Relaxed structures: P4/mmm TiAl(001) on I-42d CdSiAs2(110)

12 cells of TiAl(001) on 2 of CdSiAs2(110), with [100] along [1-10]; the film is strained by −0.9% and −2.7% in the plane and +2.0% along its normal. The learned potential PET-MAD placed the film on the substrate, for up to three pairs of terminations. DFT then relaxed up to 6 Å on each side of the interface, with the rest of the substrate held and the rest of the film rigid, and the same atoms of each slab alone.

The interface (36 Al, 44 As, 22 Cd, 22 Si and 36 Ti atoms), relaxed in r2SCAN+rVV10:
160
Lattice="5.0663 6.6295 0 -8.675 6.6295 0 0 0 48" pbc="T T F"
As -4.194 6.015 7.195
As 2.677 6.015 7.195
As -0.189 2.437 7.69
As -1.994 9.067 7.69
Cd -4.653 3.59 8.09
Cd 2.218 3.59 8.09
Si -2.309 6.768 8.146
Si 4.561 6.768 8.146
As -0.794 5.722 9.576
As -2.598 12.351 9.576
Si -0.937 3.349 9.734
Cd -5.139 6.607 9.665
Cd 1.731 6.607 9.665
Si -2.742 9.979 9.734
As -3.169 2.596 9.994
As -4.973 9.225 9.994
As 0.249 2.643 11.683
As -1.556 9.272 11.683
Si 2.505 3.314 11.88
Cd -8.656 6.646 11.87
Cd -1.786 6.646 11.87
Si 0.701 9.943 11.88
As -4.251 5.673 12.011
As 2.62 5.673 12.011
As -5.16 8.982 13.775
As 1.711 8.982 13.775
Cd -0.902 3.315 13.944
Si -5.24 6.63 13.944
Si 1.631 6.63 13.944
Cd -2.706 9.944 13.944
As -7.488 5.935 14.113
As -0.618 5.935 14.113
As -4.053 5.935 15.861
As 2.818 5.935 15.861
Si 0 0 16.03
Cd -4.337 3.315 16.03
Cd 2.533 3.315 16.03
Si -1.804 6.63 16.03
As 0.08 2.352 16.199
As -1.724 8.982 16.199
As -0.822 5.667 17.947
As -2.627 12.296 17.947
Si -0.902 3.315 18.116
Cd -5.24 6.63 18.116
Cd 1.631 6.63 18.116
Si -2.706 9.944 18.116
As -3.151 2.62 18.285
As -4.955 9.249 18.285
As 0.285 2.62 20.033
As -1.52 9.249 20.033
Cd 0 0 20.202
Si -4.337 3.315 20.202
Si 2.533 3.315 20.202
Cd -1.804 6.63 20.202
As -4.258 5.667 20.37
As 2.613 5.667 20.37
As -5.16 8.982 22.119
As 1.711 8.982 22.119
Cd -0.902 3.315 22.288
Si -5.24 6.63 22.288
Si 1.631 6.63 22.288
Cd -2.706 9.944 22.288
As -7.488 5.935 22.456
As -0.618 5.935 22.456
As -3.995 5.839 24.114
As 2.791 5.936 24.218
Si -1.813 6.683 24.335
Cd 2.518 3.322 24.35
Si 5.036 6.608 24.352
Cd 0.67 9.865 24.388
As 0.108 2.33 24.532
As -1.814 9.019 24.657
As -0.712 5.801 26.188
As -2.764 12.178 26.243
Cd -5.273 6.352 26.313
Si -0.783 3.439 26.404
Cd 1.761 6.842 26.469
As -3.017 2.838 26.641
As -5.186 8.977 26.588
Si -2.985 9.799 26.609
Cd -1.967 6.013 28.442
Cd -8.168 6.834 28.454
As 0.323 3.514 28.645
As -5.162 5.226 28.769
Si -6.008 9.057 28.821
Si -3.401 3.446 28.88
As -2.332 9.391 28.878
As 2.343 6.369 28.965
Ti -1.383 3.78 30.588
Ti 2.309 4.287 30.634
Ti 0.246 6.011 30.574
Ti -5.805 7.009 30.591
Ti -0.27 9.868 30.627
Ti -2.416 11.45 30.616
Ti 0.691 1.956 30.669
Ti -3.526 5.428 30.748
Ti -1.937 7.702 30.724
Ti 1.884 8.242 30.72
Ti -4.209 9.31 30.678
Ti 4.021 6.428 30.803
Al -1.222 1.825 32.679
Al -3.37 3.494 32.703
Al 0.455 4.016 32.68
Al -5.558 5.13 32.687
Al -1.649 5.7 32.687
Al 2.097 6.224 32.702
Al -7.721 6.739 32.692
Al -3.888 7.353 32.677
Al -0.014 7.928 32.688
Al -6.077 8.963 32.692
Al -2.194 9.579 32.693
Al -4.389 11.168 32.705
Ti 0.693 2.071 34.74
Ti -1.448 3.749 34.747
Ti -3.619 5.416 34.718
Ti 4.065 6.495 34.717
Ti -5.806 7.048 34.746
Ti -1.94 7.639 34.722
Ti 1.908 8.183 34.722
Ti -4.135 9.265 34.726
Ti -2.433 11.472 34.745
Ti 2.37 4.285 34.759
Ti 0.216 5.964 34.76
Ti -0.25 9.84 34.765
Al -1.229 1.813 36.792
Al -3.398 3.471 36.792
Al 0.459 4.023 36.792
Al -5.567 5.128 36.792
Al -1.709 5.681 36.792
Al 2.148 6.233 36.792
Al -7.736 6.785 36.792
Al -3.878 7.338 36.792
Al -0.021 7.89 36.792
Al -6.047 8.995 36.792
Al -2.189 9.548 36.792
Al -4.358 11.205 36.792
Ti 0.701 2.09 38.87
Ti -1.468 3.747 38.87
Ti 2.389 4.3 38.87
Ti -3.637 5.405 38.87
Ti 0.221 5.957 38.87
Ti 4.078 6.51 38.87
Ti -5.806 7.062 38.87
Ti -1.948 7.614 38.87
Ti 1.909 8.167 38.87
Ti -4.117 9.272 38.87
Ti -0.259 9.824 38.87
Ti -2.428 11.482 38.87
Al -1.231 1.815 40.842
Al -3.4 3.473 40.842
Al 0.458 4.025 40.842
Al -5.569 5.13 40.842
Al -1.711 5.683 40.842
Al 2.147 6.235 40.842
Al -7.737 6.788 40.842
Al -3.88 7.34 40.842
Al -0.022 7.893 40.842
Al -6.048 8.998 40.842
Al -2.191 9.55 40.842
Al -4.36 11.207 40.842

The strained slab of P4/mmm TiAl(001) alone (36 Al and 36 Ti atoms), relaxed in r2SCAN+rVV10:
72
Lattice="5.0663 6.6295 0 -8.675 6.6295 0 0 0 24" pbc="T T F"
Ti 0.695 2.08 6.886
Ti -1.474 3.737 6.886
Ti 2.384 4.29 6.886
Ti -3.642 5.395 6.886
Ti 0.215 5.947 6.886
Ti 4.073 6.5 6.886
Ti -5.811 7.052 6.886
Ti -1.954 7.604 6.886
Ti 1.904 8.157 6.886
Ti -4.122 9.262 6.886
Ti -0.265 9.814 6.886
Ti -2.434 11.472 6.886
Al -1.234 1.804 8.877
Al -3.402 3.461 8.877
Al 0.455 4.013 8.877
Al -5.571 5.118 8.877
Al -1.714 5.671 8.877
Al 2.144 6.223 8.877
Al -7.74 6.776 8.877
Al -3.882 7.328 8.877
Al -0.025 7.881 8.877
Al -6.051 8.986 8.877
Al -2.194 9.538 8.877
Al -4.362 11.195 8.877
Ti 0.695 2.08 10.971
Ti -1.474 3.737 10.971
Ti 2.384 4.29 10.971
Ti -3.642 5.394 10.971
Ti 0.215 5.947 10.971
Ti 4.073 6.499 10.971
Ti -5.811 7.052 10.971
Ti -1.954 7.604 10.971
Ti 1.904 8.157 10.971
Ti -4.122 9.262 10.971
Ti -0.265 9.814 10.971
Ti -2.434 11.472 10.971
Al -1.234 1.804 13.01
Al -3.402 3.461 13.01
Al 0.455 4.013 13.01
Al -5.571 5.118 13.01
Al -1.714 5.671 13.01
Al 2.144 6.223 13.01
Al -7.74 6.776 13.01
Al -3.882 7.328 13.01
Al -0.025 7.881 13.01
Al -6.051 8.986 13.01
Al -2.194 9.538 13.01
Al -4.362 11.195 13.01
Ti 0.696 2.08 15.088
Ti -1.472 3.737 15.088
Ti 2.385 4.29 15.088
Ti -3.641 5.395 15.088
Ti 0.216 5.947 15.088
Ti 4.074 6.5 15.088
Ti -5.81 7.052 15.088
Ti -1.952 7.605 15.088
Ti 1.905 8.157 15.088
Ti -4.121 9.262 15.088
Ti -0.264 9.814 15.088
Ti -2.432 11.472 15.088
Al -1.235 1.806 17.06
Al -3.404 3.463 17.06
Al 0.453 4.016 17.06
Al -5.573 5.12 17.06
Al -1.715 5.673 17.06
Al 2.142 6.225 17.06
Al -7.742 6.778 17.06
Al -3.884 7.33 17.06
Al -0.027 7.883 17.06
Al -6.053 8.988 17.06
Al -2.195 9.54 17.06
Al -4.364 11.197 17.06
